Relaxed structures: Pm-3m Ca3SnO(100) on P4/nmm NaMgAs(001)

4 cells of Ca3SnO(100) on 5 of NaMgAs(001), with [010] along [120]; the film is strained by +1.5% and +1.5% in the plane and −0.7% along its normal. The learned potential PET-MAD placed the film on the substrate, for up to three pairs of terminations. DFT then relaxed up to 6 Å on each side of the interface, with the rest of the substrate held and the rest of the film rigid, and the same atoms of each slab alone.

The interface (30 As, 60 Ca, 30 Mg, 30 Na, 20 O and 20 Sn atoms), relaxed in r2SCAN+rVV10:
190
Lattice="4.3654 8.7307 0 -8.7307 4.3654 0 0 0 57.6" pbc="T T F"
Na -4.372 2.186 6.736
Na -0.007 2.186 6.736
Na -4.372 6.552 6.736
Na -0.007 6.552 6.736
Na -4.372 10.917 6.736
As -6.559 4.369 7.656
As -2.193 4.369 7.656
As 2.172 4.369 7.656
As -2.193 8.734 7.656
As 2.172 8.734 7.656
Mg -2.192 2.184 9.216
Mg -4.378 4.365 9.214
Mg -0.012 4.365 9.214
Mg -6.558 6.549 9.216
Mg -2.192 6.549 9.216
Mg 2.173 6.549 9.216
Mg -4.378 8.73 9.214
Mg -0.012 8.73 9.214
Mg 4.353 8.73 9.214
Mg -2.192 10.915 9.216
As -0.008 2.185 10.744
As -4.373 6.55 10.744
As -0.008 6.55 10.744
As -4.373 10.916 10.744
As -0.008 10.916 10.744
Na -6.548 4.365 11.758
Na -2.183 4.365 11.758
Na 2.183 4.365 11.758
Na -2.183 8.731 11.758
Na 2.183 8.731 11.758
Na -4.365 2.183 13.667
Na 0 2.183 13.667
Na -4.365 6.548 13.667
Na 0 6.548 13.667
Na -4.365 10.913 13.667
As -6.548 4.365 14.712
As -2.183 4.365 14.712
As 2.183 4.365 14.712
As -2.183 8.731 14.712
As 2.183 8.731 14.712
Mg 0 0 16.255
Mg -2.183 2.183 16.255
Mg -4.365 4.365 16.255
Mg 0 4.365 16.255
Mg -6.548 6.548 16.255
Mg -2.183 6.548 16.255
Mg 2.183 6.548 16.255
Mg -4.365 8.731 16.255
Mg 0 8.731 16.255
Mg -2.183 10.913 16.255
As -4.365 2.183 17.797
As 0 2.183 17.797
As -4.365 6.548 17.797
As 0 6.548 17.797
As -4.365 10.913 17.797
Na -6.548 4.365 18.842
Na -2.183 4.365 18.842
Na 2.183 4.365 18.842
Na -2.183 8.731 18.842
Na 2.183 8.731 18.842
Na -4.365 2.183 20.751
Na 0 2.183 20.751
Na -4.365 6.548 20.751
Na 0 6.548 20.751
Na -4.365 10.913 20.751
As -6.577 4.279 21.805
As -2.271 4.385 21.807
As -6.541 8.729 21.76
As -2.099 8.731 21.824
As 2.21 8.834 21.814
Mg -0.067 4.395 23.223
Mg -6.604 6.484 23.218
Mg 2.224 6.628 23.215
Mg -4.3 8.72 23.233
Mg -2.202 2.241 23.417
Mg -4.427 4.345 23.38
Mg -2.182 6.557 23.425
Mg 0.056 8.772 23.418
Mg -2.162 10.88 23.436
Mg -4.361 13.09 23.448
As 0.106 6.537 24.732
As 0.003 2.27 24.814
As -4.514 6.553 24.774
As -4.364 10.819 24.831
As -4.346 2.234 25.066
Na 2.178 4.454 25.201
Na -2.049 1.345 26.797
Na -0.799 8.413 26.847
Ca -3.42 4.775 26.906
Na -2.337 11.556 26.863
Na 2.912 6.602 27.249
Ca -4.077 8.061 27.211
Ca -7.255 6.634 27.297
Ca -0.099 5.407 27.394
O -2.205 6.525 27.429
O -6.515 8.689 27.399
Sn -1.086 3.174 29.497
Sn -5.414 5.379 29.53
Ca -2.16 6.684 29.601
Sn 1.131 7.689 29.605
Ca -6.408 8.855 29.613
Ca 0.024 10.858 29.594
Sn -3.198 9.913 29.651
Ca -4.369 13.029 29.682
Ca -3.215 4.365 31.921
Ca 0.037 5.473 31.94
Ca -7.603 6.57 31.922
Ca -2.151 1.103 31.974
O -4.315 2.194 31.966
Ca -6.485 3.292 31.978
O -8.689 4.38 31.984
O -2.147 6.555 32
Ca -4.324 7.64 31.988
O -6.501 8.738 31.995
Ca -1.048 8.751 31.993
Ca -5.409 10.925 32.023
Ca -4.321 2.195 34.351
Sn -1.047 3.286 34.351
Ca -8.686 4.378 34.351
Sn -5.412 5.469 34.351
Ca -2.138 6.56 34.351
Sn 1.136 7.652 34.351
Ca -6.504 8.743 34.351
Sn -3.23 9.834 34.351
Ca -2.138 1.103 36.739
O -4.321 2.195 36.739
Ca -6.504 3.286 36.739
O -8.686 4.378 36.739
Ca -3.23 4.378 36.739
Ca 0.044 5.469 36.739
Ca -7.595 6.56 36.739
O -2.138 6.56 36.739
Ca -4.321 7.652 36.739
O -6.504 8.743 36.739
Ca -1.047 8.743 36.739
Ca -5.412 10.926 36.739
Ca -4.321 2.195 39.127
Sn -1.047 3.286 39.127
Ca -8.686 4.378 39.127
Sn -5.412 5.469 39.127
Ca -2.138 6.56 39.127
Sn 1.136 7.652 39.127
Ca -6.504 8.743 39.127
Sn -3.23 9.834 39.127
Ca -2.138 1.103 41.514
O -4.321 2.195 41.514
Ca -6.504 3.286 41.514
O -8.686 4.378 41.514
Ca -3.23 4.378 41.514
Ca 0.044 5.469 41.514
Ca -7.595 6.56 41.514
O -2.138 6.56 41.514
Ca -4.321 7.652 41.514
O -6.504 8.743 41.514
Ca -1.047 8.743 41.514
Ca -5.412 10.926 41.514
Ca -4.321 2.195 43.902
Sn -1.047 3.286 43.902
Ca -8.686 4.378 43.902
Sn -5.412 5.469 43.902
Ca -2.138 6.56 43.902
Sn 1.136 7.652 43.902
Ca -6.504 8.743 43.902
Sn -3.23 9.834 43.902
O -4.331 2.179 46.237
O -8.696 4.362 46.237
Ca -3.23 4.378 46.162
Ca -7.595 6.561 46.162
Ca -2.146 1.09 46.263
Ca -6.511 3.273 46.263
Ca 0.05 5.484 46.308
O -2.135 6.573 46.321
Ca -4.315 7.666 46.308
O -6.5 8.755 46.321
Ca -1.046 8.747 46.396
Ca -5.411 10.93 46.396
Sn -1.044 3.294 48.463
Sn -5.41 5.476 48.463
Ca -4.182 2.476 48.636
Ca -8.548 4.658 48.636
Ca -2.269 6.299 48.7
Ca -6.635 8.482 48.7
Sn 1.138 7.662 48.801
Sn -3.227 9.845 48.801
Ca -0.938 8.968 50.835
Ca -5.304 11.151 50.835
Ca -1.957 1.476 50.869
Ca -6.322 3.659 50.869
O 0 10.853 50.891
O -4.365 13.036 50.891

The strained slab of Pm-3m Ca3SnO(100) alone (60 Ca, 20 O and 20 Sn atoms), relaxed in r2SCAN+rVV10:
100
Lattice="4.3654 8.7307 0 -8.7307 4.3654 0 0 0 38.4" pbc="T T F"
O -2.198 6.495 7.447
O -6.561 8.675 7.448
Ca -3.122 4.603 7.546
Ca 0.241 5.819 7.474
Ca -7.486 6.783 7.547
Ca -4.13 8.006 7.473
Sn -1.067 3.251 9.548
Sn -5.432 5.435 9.55
Ca -0.081 10.669 9.633
Ca -4.446 12.852 9.634
Ca -1.984 6.858 9.679
Ca -6.35 9.037 9.684
Sn 1.155 7.682 9.849
Sn -3.212 9.864 9.851
Ca -3.227 4.379 11.924
Ca -7.593 6.56 11.926
Ca -2.135 1.107 12.024
O -4.316 2.2 12.023
Ca -6.5 3.289 12.024
O -8.681 4.382 12.023
Ca 0.045 5.466 12.052
O -2.139 6.552 12.076
Ca -4.319 7.648 12.052
O -6.505 8.734 12.077
Ca -1.04 8.75 12.156
Ca -5.406 10.934 12.156
Ca -4.317 2.196 14.423
Sn -1.043 3.287 14.423
Ca -8.683 4.378 14.423
Sn -5.409 5.47 14.423
Ca -2.135 6.561 14.423
Sn 1.139 7.652 14.423
Ca -6.5 8.744 14.423
Sn -3.226 9.835 14.423
Ca -2.135 1.104 16.811
O -4.317 2.196 16.811
Ca -6.5 3.287 16.811
O -8.683 4.378 16.811
Ca -3.226 4.378 16.811
Ca 0.048 5.47 16.811
Ca -7.591 6.561 16.811
O -2.135 6.561 16.811
Ca -4.317 7.652 16.811
O -6.5 8.744 16.811
Ca -1.043 8.743 16.811
Ca -5.409 10.926 16.811
Ca -4.317 2.196 19.198
Sn -1.043 3.287 19.198
Ca -8.683 4.378 19.198
Sn -5.409 5.47 19.198
Ca -2.135 6.561 19.198
Sn 1.139 7.652 19.198
Ca -6.5 8.744 19.198
Sn -3.226 9.835 19.198
Ca -2.135 1.104 21.586
O -4.317 2.196 21.586
Ca -6.5 3.287 21.586
O -8.683 4.378 21.586
Ca -3.226 4.378 21.586
Ca 0.048 5.47 21.586
Ca -7.591 6.561 21.586
O -2.135 6.561 21.586
Ca -4.317 7.652 21.586
O -6.5 8.744 21.586
Ca -1.043 8.743 21.586
Ca -5.409 10.926 21.586
Ca -4.317 2.196 23.974
Sn -1.043 3.287 23.974
Ca -8.683 4.378 23.974
Sn -5.409 5.47 23.974
Ca -2.135 6.561 23.974
Sn 1.139 7.652 23.974
Ca -6.5 8.744 23.974
Sn -3.226 9.835 23.974
Ca -3.226 4.378 26.233
Ca -7.592 6.561 26.233
Ca -2.142 1.091 26.334
O -4.327 2.18 26.309
Ca -6.508 3.273 26.334
O -8.693 4.362 26.309
Ca 0.054 5.484 26.38
O -2.131 6.573 26.393
Ca -4.312 7.667 26.38
O -6.496 8.756 26.393
Ca -1.042 8.748 26.468
Ca -5.407 10.93 26.468
Sn -1.041 3.294 28.535
Sn -5.406 5.477 28.535
Ca -4.179 2.476 28.708
Ca -8.544 4.659 28.708
Ca -2.266 6.3 28.771
Ca -6.631 8.482 28.771
Sn 1.142 7.663 28.873
Sn -3.224 9.845 28.873
Ca -1.953 1.477 30.941
Ca -6.319 3.659 30.941
Ca -0.934 8.969 30.907
Ca -5.3 11.151 30.907
O 0.004 10.854 30.962
O -4.361 13.036 30.962
